Relaxed structures from a DFT study of ring-C6 adsorbed on Si-terminated TaSi2(10-12)

They can include metastable forms and reference structures, such as a clean host or a free molecule. Learned potentials proposed many of the starting structures, and made any amorphous part.

A slab (C6Si60Ta27), relaxed in rev-vdW-DF2 with the first 45 atoms held:
93
Lattice="14.3049 0 0 -4.6427 10.6756 0 0 0 22.5" pbc="T T F"
Si 10.787 1.638 6
Si 6.519 2.264 6.038
Si -0.298 5.197 6
Si 9.74 5.822 6.038
Si 2.923 8.755 6
Si -1.344 9.381 6.038
Si 13.721 0.529 6.488
Si 2.636 4.087 6.488
Si 5.857 7.646 6.488
Ta 8.317 0.564 6.88
Si 4.068 1.101 6.86
Ta 11.538 4.123 6.88
Si 7.289 4.66 6.86
Ta 0.454 7.681 6.88
Si 10.509 8.218 6.86
Ta 0.257 3.004 7.31
Ta 3.478 6.563 7.31
Ta 6.698 10.121 7.31
Ta 1.67 0.107 7.74
Ta 4.891 3.665 7.74
Ta 8.112 7.224 7.74
Si 9.069 3.049 7.759
Si -2.015 6.607 7.759
Si 1.205 10.166 7.759
Si 12.182 1.921 8.132
Si 1.098 5.48 8.132
Si 4.319 9.038 8.132
Si 6.761 2.045 8.581
Si 2.493 2.671 8.62
Si 9.981 5.604 8.581
Si 5.714 6.229 8.62
Si -1.103 9.162 8.581
Si 8.935 9.788 8.62
Si 9.695 0.936 9.069
Si -1.389 4.494 9.069
Si 1.831 8.053 9.069
Si 0.042 1.508 9.442
Si 3.263 5.067 9.442
Si 6.483 8.625 9.442
Ta 4.291 0.971 9.461
Ta 7.512 4.53 9.461
Ta 10.733 8.088 9.461
Ta 10.536 3.411 9.891
Ta -0.548 6.97 9.891
Ta 2.672 10.528 9.891
Si 5.063 3.45 10.322
Ta 0.863 4.052 10.332
Si 8.266 7.017 10.307
Ta 4.078 7.644 10.303
Si -2.82 10.583 10.35
Ta 11.95 0.516 10.364
Si 8.127 2.324 10.706
Si 11.394 5.847 10.687
Si 0.343 9.435 10.706
Si 2.769 2.45 11.185
Si 12.763 3.072 11.227
Si 1.668 6.663 11.175
Si 4.934 10.213 11.201
Si 5.943 6.031 11.258
Si 9.188 9.572 11.286
Si -2.146 8.476 11.489
Si 8.844 4.897 11.719
Si 5.555 1.382 11.833
Ta 0.32 1.462 11.952
Ta 3.516 5.043 11.982
Si 10.216 1.952 12.06
Ta 6.757 8.555 12.068
Si -0.734 5.483 12.184
Si 2.517 9.07 12.158
Ta 6.516 3.792 12.435
Ta 9.805 7.276 12.36
Ta 3.281 0.215 12.531
Ta 11.106 4.415 12.828
Ta 7.865 0.909 12.857
Si 4.323 7.456 12.936
Ta -0.032 8.065 12.886
Si 1.251 4.258 12.993
Si 7.396 6.233 13.249
Si 4.037 2.902 13.341
Si 8.015 10.6 13.356
Si 1.958 6.587 13.623
Si 4.911 9.796 13.6
Si 12.521 2.354 13.675
Si 8.846 3.325 13.653
Si -2.892 8.807 13.699
Si 1.041 10.374 13.683
Si -2.17 6.547 13.861
C 1.212 2.665 13.957
C 0.097 0.451 14.099
C 0.005 1.911 14.156
C 2.54 2.063 14.218
C -3.221 10.556 14.262
C 2.595 0.685 14.477

A slab (C6Si60Ta27), relaxed in rev-vdW-DF2 with the first 45 atoms held:
93
Lattice="14.3049 0 0 -4.6427 10.6756 0 0 0 22.5" pbc="T T F"
Si 10.787 1.638 6
Si 6.519 2.264 6.038
Si -0.298 5.197 6
Si 9.74 5.822 6.038
Si 2.923 8.755 6
Si -1.344 9.381 6.038
Si 13.721 0.529 6.488
Si 2.636 4.087 6.488
Si 5.857 7.646 6.488
Ta 8.317 0.564 6.88
Si 4.068 1.101 6.86
Ta 11.538 4.123 6.88
Si 7.289 4.66 6.86
Ta 0.454 7.681 6.88
Si 10.509 8.218 6.86
Ta 0.257 3.004 7.31
Ta 3.478 6.563 7.31
Ta 6.698 10.121 7.31
Ta 1.67 0.107 7.74
Ta 4.891 3.665 7.74
Ta 8.112 7.224 7.74
Si 9.069 3.049 7.759
Si -2.015 6.607 7.759
Si 1.205 10.166 7.759
Si 12.182 1.921 8.132
Si 1.098 5.48 8.132
Si 4.319 9.038 8.132
Si 6.761 2.045 8.581
Si 2.493 2.671 8.62
Si 9.981 5.604 8.581
Si 5.714 6.229 8.62
Si -1.103 9.162 8.581
Si 8.935 9.788 8.62
Si 9.695 0.936 9.069
Si -1.389 4.494 9.069
Si 1.831 8.053 9.069
Si 0.042 1.508 9.442
Si 3.263 5.067 9.442
Si 6.483 8.625 9.442
Ta 4.291 0.971 9.461
Ta 7.512 4.53 9.461
Ta 10.733 8.088 9.461
Ta 10.536 3.411 9.891
Ta -0.548 6.97 9.891
Ta 2.672 10.528 9.891
Ta 11.947 0.512 10.285
Si 5.03 3.442 10.336
Ta 0.861 4.075 10.329
Si 8.281 7.011 10.323
Ta 4.094 7.63 10.312
Si -2.854 10.555 10.269
Si 8.219 2.286 10.696
Si 11.398 5.889 10.682
Si 0.318 9.429 10.711
Si 2.757 2.487 11.15
Si 12.789 3.062 11.15
Si 6.001 6.042 11.199
Si 1.724 6.614 11.185
Si 4.904 10.195 11.167
Si 9.125 9.566 11.264
Si 5.705 1.263 11.571
Si 8.871 4.916 11.717
Si -2.241 8.456 11.725
Ta 0.285 1.387 12.029
Ta 6.698 8.542 12.022
Si 10.411 1.939 12.212
Ta 3.644 4.985 12.177
Si -0.672 5.553 12.219
Ta 3.23 0.194 12.314
Si 2.491 9.159 12.298
Ta 6.539 3.699 12.431
Ta 9.742 7.33 12.425
Ta 11.192 4.516 12.823
Ta 0.05 8.059 12.849
Si 12.212 0.362 12.914
Ta 7.944 1.018 12.921
Si 4.255 7.545 12.924
Si 1.181 3.893 13.023
Si 7.306 6.374 13.32
Si -3.76 9.734 13.258
Si 3.042 2.432 13.541
Si 12.959 2.837 13.575
Si 1.713 6.289 13.64
Si -2.208 6.903 13.649
Si 5.059 9.95 13.602
Si 5.348 0.246 13.737
Si 9.069 3.507 13.768
C 5.069 4.573 13.924
C 4.706 3.171 14.097
C 5.663 2.128 14.334
C 6.448 4.957 14.291
C 7.042 2.469 14.406
C 7.401 3.871 14.533

A slab (C6Si60Ta27), relaxed in rev-vdW-DF2 with the first 45 atoms held:
93
Lattice="14.3049 0 0 -4.6427 10.6756 0 0 0 22.5" pbc="T T F"
Si 10.787 1.638 6
Si 6.519 2.264 6.038
Si -0.298 5.197 6
Si 9.74 5.822 6.038
Si 2.923 8.755 6
Si -1.344 9.381 6.038
Si 13.721 0.529 6.488
Si 2.636 4.087 6.488
Si 5.857 7.646 6.488
Ta 8.317 0.564 6.88
Si 4.068 1.101 6.86
Ta 11.538 4.123 6.88
Si 7.289 4.66 6.86
Ta 0.454 7.681 6.88
Si 10.509 8.218 6.86
Ta 0.257 3.004 7.31
Ta 3.478 6.563 7.31
Ta 6.698 10.121 7.31
Ta 1.67 0.107 7.74
Ta 4.891 3.665 7.74
Ta 8.112 7.224 7.74
Si 9.069 3.049 7.759
Si -2.015 6.607 7.759
Si 1.205 10.166 7.759
Si 12.182 1.921 8.132
Si 1.098 5.48 8.132
Si 4.319 9.038 8.132
Si 6.761 2.045 8.581
Si 2.493 2.671 8.62
Si 9.981 5.604 8.581
Si 5.714 6.229 8.62
Si -1.103 9.162 8.581
Si 8.935 9.788 8.62
Si 9.695 0.936 9.069
Si -1.389 4.494 9.069
Si 1.831 8.053 9.069
Si 0.042 1.508 9.442
Si 3.263 5.067 9.442
Si 6.483 8.625 9.442
Ta 4.291 0.971 9.461
Ta 7.512 4.53 9.461
Ta 10.733 8.088 9.461
Ta 10.536 3.411 9.891
Ta -0.548 6.97 9.891
Ta 2.672 10.528 9.891
Ta 11.947 0.512 10.285
Si 5.029 3.442 10.336
Ta 0.861 4.075 10.329
Si 8.281 7.011 10.323
Ta 4.094 7.63 10.312
Si -2.854 10.555 10.27
Si 8.22 2.286 10.695
Si 11.398 5.889 10.682
Si 0.318 9.429 10.711
Si 2.757 2.487 11.15
Si 12.789 3.062 11.15
Si 6.001 6.042 11.198
Si 1.724 6.614 11.184
Si 4.903 10.194 11.167
Si 9.125 9.566 11.265
Si 5.705 1.263 11.571
Si 8.871 4.917 11.716
Si -2.241 8.456 11.725
Ta 0.285 1.387 12.029
Ta 6.698 8.542 12.022
Si 10.411 1.94 12.212
Ta 3.645 4.986 12.177
Si -0.67 5.553 12.221
Ta 3.23 0.194 12.315
Si 2.491 9.159 12.297
Ta 6.54 3.698 12.431
Ta 9.742 7.329 12.426
Ta 11.192 4.516 12.823
Ta 0.05 8.059 12.85
Si 12.211 0.364 12.914
Ta 7.944 1.018 12.92
Si 4.255 7.547 12.924
Si 1.181 3.894 13.023
Si 7.307 6.375 13.319
Si -3.758 9.734 13.259
Si 3.042 2.432 13.542
Si 12.961 2.839 13.575
Si 1.718 6.292 13.638
Si -2.208 6.903 13.65
Si 5.063 9.954 13.602
Si 5.349 0.246 13.737
Si 9.07 3.508 13.768
C 5.07 4.573 13.924
C 4.707 3.171 14.096
C 5.666 2.129 14.332
C 6.449 4.958 14.29
C 7.044 2.47 14.406
C 7.402 3.873 14.532

A slab (C6Si60Ta27), relaxed in rev-vdW-DF2 with the first 45 atoms held:
93
Lattice="14.3049 0 0 -4.6427 10.6756 0 0 0 22.5" pbc="T T F"
Si 10.787 1.638 6
Si 6.519 2.264 6.038
Si -0.298 5.197 6
Si 9.74 5.822 6.038
Si 2.923 8.755 6
Si -1.344 9.381 6.038
Si 13.721 0.529 6.488
Si 2.636 4.087 6.488
Si 5.857 7.646 6.488
Ta 8.317 0.564 6.88
Si 4.068 1.101 6.86
Ta 11.538 4.123 6.88
Si 7.289 4.66 6.86
Ta 0.454 7.681 6.88
Si 10.509 8.218 6.86
Ta 0.257 3.004 7.31
Ta 3.478 6.563 7.31
Ta 6.698 10.121 7.31
Ta 1.67 0.107 7.74
Ta 4.891 3.665 7.74
Ta 8.112 7.224 7.74
Si 9.069 3.049 7.759
Si -2.015 6.607 7.759
Si 1.205 10.166 7.759
Si 12.182 1.921 8.132
Si 1.098 5.48 8.132
Si 4.319 9.038 8.132
Si 6.761 2.045 8.581
Si 2.493 2.671 8.62
Si 9.981 5.604 8.581
Si 5.714 6.229 8.62
Si -1.103 9.162 8.581
Si 8.935 9.788 8.62
Si 9.695 0.936 9.069
Si -1.389 4.494 9.069
Si 1.831 8.053 9.069
Si 0.042 1.508 9.442
Si 3.263 5.067 9.442
Si 6.483 8.625 9.442
Ta 4.291 0.971 9.461
Ta 7.512 4.53 9.461
Ta 10.733 8.088 9.461
Ta 10.536 3.411 9.891
Ta -0.548 6.97 9.891
Ta 2.672 10.528 9.891
Ta 11.952 0.505 10.313
Si 5.074 3.459 10.321
Si 8.241 6.99 10.286
Ta 4.078 7.627 10.296
Si -2.843 10.571 10.319
Ta 0.867 4.071 10.399
Si 8.205 2.303 10.679
Si 11.427 5.881 10.692
Si 0.301 9.429 10.745
Si 2.836 2.562 11.139
Si 12.794 3.064 11.17
Si 5.936 6.021 11.241
Si 1.659 6.668 11.241
Si 9.174 9.531 11.169
Si 4.917 10.181 11.165
Si 5.661 1.363 11.712
Si 8.908 4.883 11.694
Si -2.241 8.48 11.668
Ta 3.518 5.032 11.998
Ta 6.718 8.501 12.035
Ta 0.226 1.32 12.065
Si 10.434 1.915 12.218
Si -0.695 5.521 12.2
Si 2.528 9.024 12.207
Ta 6.644 3.798 12.343
Ta 9.734 7.256 12.321
Ta 3.232 0.388 12.44
Ta 7.924 0.933 12.84
Ta 11.162 4.453 12.834
Si 4.352 7.42 12.939
Si 12.233 0.25 12.98
Ta -0.081 8.162 13.005
Si 1.492 3.633 13.179
Si 7.355 6.187 13.234
Si 4.496 3.04 13.347
Si 9.985 9.431 13.471
Si 12.835 2.678 13.591
Si 8.913 3.296 13.611
Si 1.505 6.071 13.634
Si -2.295 6.831 13.584
Si 5.027 9.894 13.574
Si 1.14 10.471 13.801
C 1.415 0.871 13.868
C 2.238 1.998 14.069
C -2.756 10.197 14.141
C 3.629 1.74 14.34
C -1.36 9.865 14.369
C 4.132 0.38 14.512

A slab (C6Si60Ta27), relaxed in rev-vdW-DF2 with the first 45 atoms held:
93
Lattice="14.3049 0 0 -4.6427 10.6756 0 0 0 22.5" pbc="T T F"
Si 10.787 1.638 6
Si 6.519 2.264 6.038
Si -0.298 5.197 6
Si 9.74 5.822 6.038
Si 2.923 8.755 6
Si -1.344 9.381 6.038
Si 13.721 0.529 6.488
Si 2.636 4.087 6.488
Si 5.857 7.646 6.488
Ta 8.317 0.564 6.88
Si 4.068 1.101 6.86
Ta 11.538 4.123 6.88
Si 7.289 4.66 6.86
Ta 0.454 7.681 6.88
Si 10.509 8.218 6.86
Ta 0.257 3.004 7.31
Ta 3.478 6.563 7.31
Ta 6.698 10.121 7.31
Ta 1.67 0.107 7.74
Ta 4.891 3.665 7.74
Ta 8.112 7.224 7.74
Si 9.069 3.049 7.759
Si -2.015 6.607 7.759
Si 1.205 10.166 7.759
Si 12.182 1.921 8.132
Si 1.098 5.48 8.132
Si 4.319 9.038 8.132
Si 6.761 2.045 8.581
Si 2.493 2.671 8.62
Si 9.981 5.604 8.581
Si 5.714 6.229 8.62
Si -1.103 9.162 8.581
Si 8.935 9.788 8.62
Si 9.695 0.936 9.069
Si -1.389 4.494 9.069
Si 1.831 8.053 9.069
Si 0.042 1.508 9.442
Si 3.263 5.067 9.442
Si 6.483 8.625 9.442
Ta 4.291 0.971 9.461
Ta 7.512 4.53 9.461
Ta 10.733 8.088 9.461
Ta 10.536 3.411 9.891
Ta -0.548 6.97 9.891
Ta 2.672 10.528 9.891
Ta 11.945 0.521 10.285
Ta 0.858 4.07 10.307
Si 8.272 7.014 10.325
Si -2.813 10.554 10.312
Si 5.059 3.438 10.359
Ta 4.095 7.62 10.365
Si 8.203 2.297 10.661
Si 11.378 5.881 10.692
Si 0.306 9.436 10.711
Si 2.752 2.446 11.12
Si 12.77 3.074 11.153
Si 9.177 9.599 11.228
Si 4.89 10.228 11.17
Si 5.953 5.981 11.264
Si 1.711 6.643 11.259
Si 5.615 1.336 11.716
Si -2.209 8.467 11.739
Si 8.821 4.944 11.806
Ta 6.756 8.634 11.947
Ta 3.442 4.869 11.986
Ta 0.308 1.427 12.056
Si 10.398 1.967 12.148
Si -0.797 5.515 12.104
Si 2.484 9.029 12.232
Ta 3.283 0.202 12.413
Ta 9.76 7.365 12.422
Ta 6.618 3.696 12.462
Ta 7.909 0.947 12.836
Ta 11.113 4.498 12.849
Si 12.21 0.406 12.911
Ta 0.072 7.997 12.854
Si 0.934 3.928 12.97
Si 4.511 7.856 13.07
Si 7.355 6.574 13.336
Si -3.745 9.756 13.256
Si 2.841 2.502 13.569
Si 12.905 2.844 13.579
Si -2.207 6.879 13.645
Si 5.263 10.169 13.61
Si 0.995 10.443 13.646
Si 8.953 3.262 13.674
Si 1.7 6.039 13.809
C 5.189 3.691 14.069
C 3.811 4.004 14.207
C 4.6 6.378 14.248
C 3.489 5.439 14.276
C 6.176 4.588 14.367
C 5.953 5.975 14.47
